Relaxed surfaces of Ca6ZrO8 (Fm-3m)

Miller indices refer to the conventional cell with roughly a = 9.6 Å. A slab's termination, or an adsorbate's site, needn't be the most stable one. Unless it was free, the lattice is the bulk crystal's, which may come from another functional.

A (211) slab with H2O added as an adsorbate (24 Ca, 2 H, 33 O and 4 Zr atoms), relaxed in r2SCAN with the first 34 atoms held:
63
Lattice="6.7469 0 0 0 16.5265 0 0 0 22.8107" pbc="T T F"
Ca 5.128 11.358 6.3
O 1.472 15.545 6.436
Ca 4.937 3.417 6.501
O 5.074 15.474 6.614
O 3.641 5.17 6.932
Ca 3.263 0.097 7.272
O 6.617 12.381 7.31
Zr 6.679 16.458 7.273
Ca 3.328 8.142 7.404
O 3.508 12.272 7.374
O 6.634 4.288 7.481
O 5.203 1.548 7.743
Ca 1.681 13.692 7.78
O 4.862 9.71 7.925
Ca 5.052 13.865 8.22
O 1.377 1.188 8.264
Ca 1.786 5.224 8.258
O 1.982 9.566 8.34
Ca 5.191 5.615 8.493
Ca 0.098 10.937 8.972
Zr 3.407 11.022 9.026
O 6.652 15.359 8.959
Ca 6.73 2.719 9.176
O 3.274 15.18 9.173
O 3.445 6.963 9.268
O 0.151 6.748 9.502
O 1.898 12.126 9.843
O 4.911 12.144 9.95
Ca 5.151 8.319 10.131
Ca 1.565 16.458 10.122
Ca 4.938 0.069 10.188
Ca 1.778 8.207 10.18
O 1.538 4.383 10.361
O 5.271 4.4 10.468
O 3.528 9.798 10.803
O 0.055 9.588 11.071
Ca 3.353 13.77 11.108
O 6.676 1.292 11.164
Zr 0.054 5.521 11.308
O 3.249 1.111 11.372
Ca 3.454 5.625 11.421
Ca 1.81 10.912 11.832
Ca 1.716 2.733 11.973
O 5.351 6.956 11.986
Ca 5.177 11.284 12.053
O 4.754 15.345 12.075
O 1.488 6.875 12.254
Ca 5.09 2.888 12.572
O 1.841 15.066 12.639
O 3.268 12.272 12.812
O 0.159 4.208 12.886
Ca 6.728 8.319 12.92
Zr 3.38 0.029 13.021
O 3.255 4.057 12.958
Ca 6.641 16.435 13.041
O 0.277 11.494 13.358
O 4.862 0.944 13.89
O 1.705 1.12 13.875
Ca 1.605 13.131 13.856
Ca 1.754 4.752 14.32
H 1.712 1.797 14.608
O 1.578 3.173 15.722
H 1.065 2.795 16.435

A (211) slab with H2O added as an adsorbate (24 Ca, 2 H, 33 O and 4 Zr atoms), relaxed in r2SCAN with the first 34 atoms held:
63
Lattice="6.7469 0 0 0 16.5265 0 0 0 22.8107" pbc="T T F"
Ca 5.128 11.358 6.3
O 1.472 15.545 6.436
Ca 4.937 3.417 6.501
O 5.074 15.474 6.614
O 3.641 5.17 6.932
Ca 3.263 0.097 7.272
O 6.617 12.381 7.31
Zr 6.679 16.458 7.273
Ca 3.328 8.142 7.404
O 3.508 12.272 7.374
O 6.634 4.288 7.481
O 5.203 1.548 7.743
Ca 1.681 13.692 7.78
O 4.862 9.71 7.925
Ca 5.052 13.865 8.22
O 1.377 1.188 8.264
Ca 1.786 5.224 8.258
O 1.982 9.566 8.34
Ca 5.191 5.615 8.493
Ca 0.098 10.937 8.972
Zr 3.407 11.022 9.026
O 6.652 15.359 8.959
Ca 6.73 2.719 9.176
O 3.274 15.18 9.173
O 3.445 6.963 9.268
O 0.151 6.748 9.502
O 1.898 12.126 9.843
O 4.911 12.144 9.95
Ca 5.151 8.319 10.131
Ca 1.565 16.458 10.122
Ca 4.938 0.069 10.188
Ca 1.778 8.207 10.18
O 1.538 4.383 10.361
O 5.271 4.4 10.468
O 3.484 9.725 10.827
O 6.657 1.337 11.136
O 0.069 9.624 11.095
Ca 3.363 13.807 11.123
O 3.287 1.179 11.345
Zr 0.033 5.513 11.289
Ca 3.463 5.572 11.321
O 5.304 6.93 11.907
Ca 1.839 10.963 11.863
O 4.767 15.325 12.033
Ca 1.676 2.669 12.106
Ca 5.397 11.528 12.092
H 3.943 9.477 12.319
O 1.426 6.827 12.386
Ca 5.058 2.85 12.535
O 1.887 14.985 12.546
O 0.134 4.258 12.943
Ca 6.506 8.388 12.939
O 3.398 12.209 12.888
Zr 3.326 0.082 13.024
O 3.237 4.151 13.005
Ca 6.651 16.415 13.031
O 4.325 9.559 13.278
O 0.421 11.681 13.39
H 3.934 10.412 13.583
O 1.714 1.035 13.7
O 4.871 0.979 13.864
Ca 1.789 13.223 13.922
Ca 1.753 5.213 14.001

A (211) slab (24 Ca, 32 O and 4 Zr atoms), relaxed in r2SCAN with the first 34 atoms held:
60
Lattice="6.7469 0 0 0 16.5265 0 0 0 22.8107" pbc="T T F"
Ca 5.128 11.358 6.3
O 1.472 15.545 6.436
Ca 4.937 3.417 6.501
O 5.074 15.474 6.614
O 3.641 5.17 6.932
Ca 3.263 0.097 7.272
O 6.617 12.381 7.31
Zr 6.679 16.458 7.273
Ca 3.328 8.142 7.404
O 3.508 12.272 7.374
O 6.634 4.288 7.481
O 5.203 1.548 7.743
Ca 1.681 13.692 7.78
O 4.862 9.71 7.925
Ca 5.052 13.865 8.22
O 1.377 1.188 8.264
Ca 1.786 5.224 8.258
O 1.982 9.566 8.34
Ca 5.191 5.615 8.493
Ca 0.098 10.937 8.972
Zr 3.407 11.022 9.026
O 6.652 15.359 8.959
Ca 6.73 2.719 9.176
O 3.274 15.18 9.173
O 3.445 6.963 9.268
O 0.151 6.748 9.502
O 1.898 12.126 9.843
O 4.911 12.144 9.95
Ca 5.151 8.319 10.131
Ca 1.565 16.458 10.122
Ca 4.938 0.069 10.188
Ca 1.778 8.207 10.18
O 1.538 4.383 10.361
O 5.271 4.4 10.468
O 3.525 9.778 10.808
O 0.072 9.564 11.04
O 6.647 1.346 11.137
Ca 3.356 13.807 11.135
Zr 0.033 5.505 11.285
Ca 3.471 5.589 11.339
O 3.278 1.167 11.352
Ca 1.818 10.911 11.817
O 5.356 6.961 11.971
O 4.75 15.338 12.047
Ca 1.678 2.662 12.091
Ca 5.16 11.3 12.052
O 1.489 6.817 12.386
Ca 5.054 2.834 12.531
O 1.83 14.975 12.572
O 3.262 12.237 12.83
O 0.134 4.255 12.937
Ca 6.703 8.388 12.908
Zr 3.305 0.068 13.038
O 3.244 4.146 13.001
Ca 6.636 16.429 13.039
O 0.269 11.346 13.38
O 1.699 1.052 13.697
Ca 1.564 13.105 13.812
O 4.844 0.98 13.875
Ca 1.754 5.169 14.011

A (211) slab with NH3 added as an adsorbate (24 Ca, 3 H, 1 N, 32 O and 4 Zr atoms), relaxed in r2SCAN with the first 34 atoms held:
64
Lattice="6.7469 0 0 0 16.5265 0 0 0 22.8107" pbc="T T F"
Ca 5.128 11.358 6.3
O 1.472 15.545 6.436
Ca 4.937 3.417 6.501
O 5.074 15.474 6.614
O 3.641 5.17 6.932
Ca 3.263 0.097 7.272
O 6.617 12.381 7.31
Zr 6.679 16.458 7.273
Ca 3.328 8.142 7.404
O 3.508 12.272 7.374
O 6.634 4.288 7.481
O 5.203 1.548 7.743
Ca 1.681 13.692 7.78
O 4.862 9.71 7.925
Ca 5.052 13.865 8.22
O 1.377 1.188 8.264
Ca 1.786 5.224 8.258
O 1.982 9.566 8.34
Ca 5.191 5.615 8.493
Ca 0.098 10.937 8.972
Zr 3.407 11.022 9.026
O 6.652 15.359 8.959
Ca 6.73 2.719 9.176
O 3.274 15.18 9.173
O 3.445 6.963 9.268
O 0.151 6.748 9.502
O 1.898 12.126 9.843
O 4.911 12.144 9.95
Ca 5.151 8.319 10.131
Ca 1.565 16.458 10.122
Ca 4.938 0.069 10.188
Ca 1.778 8.207 10.18
O 1.538 4.383 10.361
O 5.271 4.4 10.468
O 3.524 9.785 10.808
O 6.654 1.333 11.14
O 0.069 9.568 11.056
Ca 3.363 13.807 11.133
Zr 0.041 5.508 11.296
O 3.274 1.16 11.352
Ca 3.465 5.605 11.361
Ca 1.813 10.916 11.823
Ca 1.69 2.686 12.039
O 5.352 6.959 11.975
Ca 5.163 11.295 12.053
O 4.75 15.357 12.065
O 1.484 6.815 12.368
Ca 5.062 2.853 12.504
O 1.833 15.02 12.579
O 3.261 12.255 12.824
O 0.134 4.225 12.912
Ca 6.711 8.351 12.913
Zr 3.315 0.081 13.037
O 3.254 4.112 12.965
Ca 6.639 16.455 13.042
O 0.267 11.417 13.37
O 1.709 1.098 13.75
Ca 1.57 13.132 13.81
O 4.842 0.991 13.898
Ca 1.761 5.046 14.095
H 1.778 2.363 14.994
N 1.886 3.128 15.711
H 2.821 2.973 16.077
H 1.246 2.889 16.46
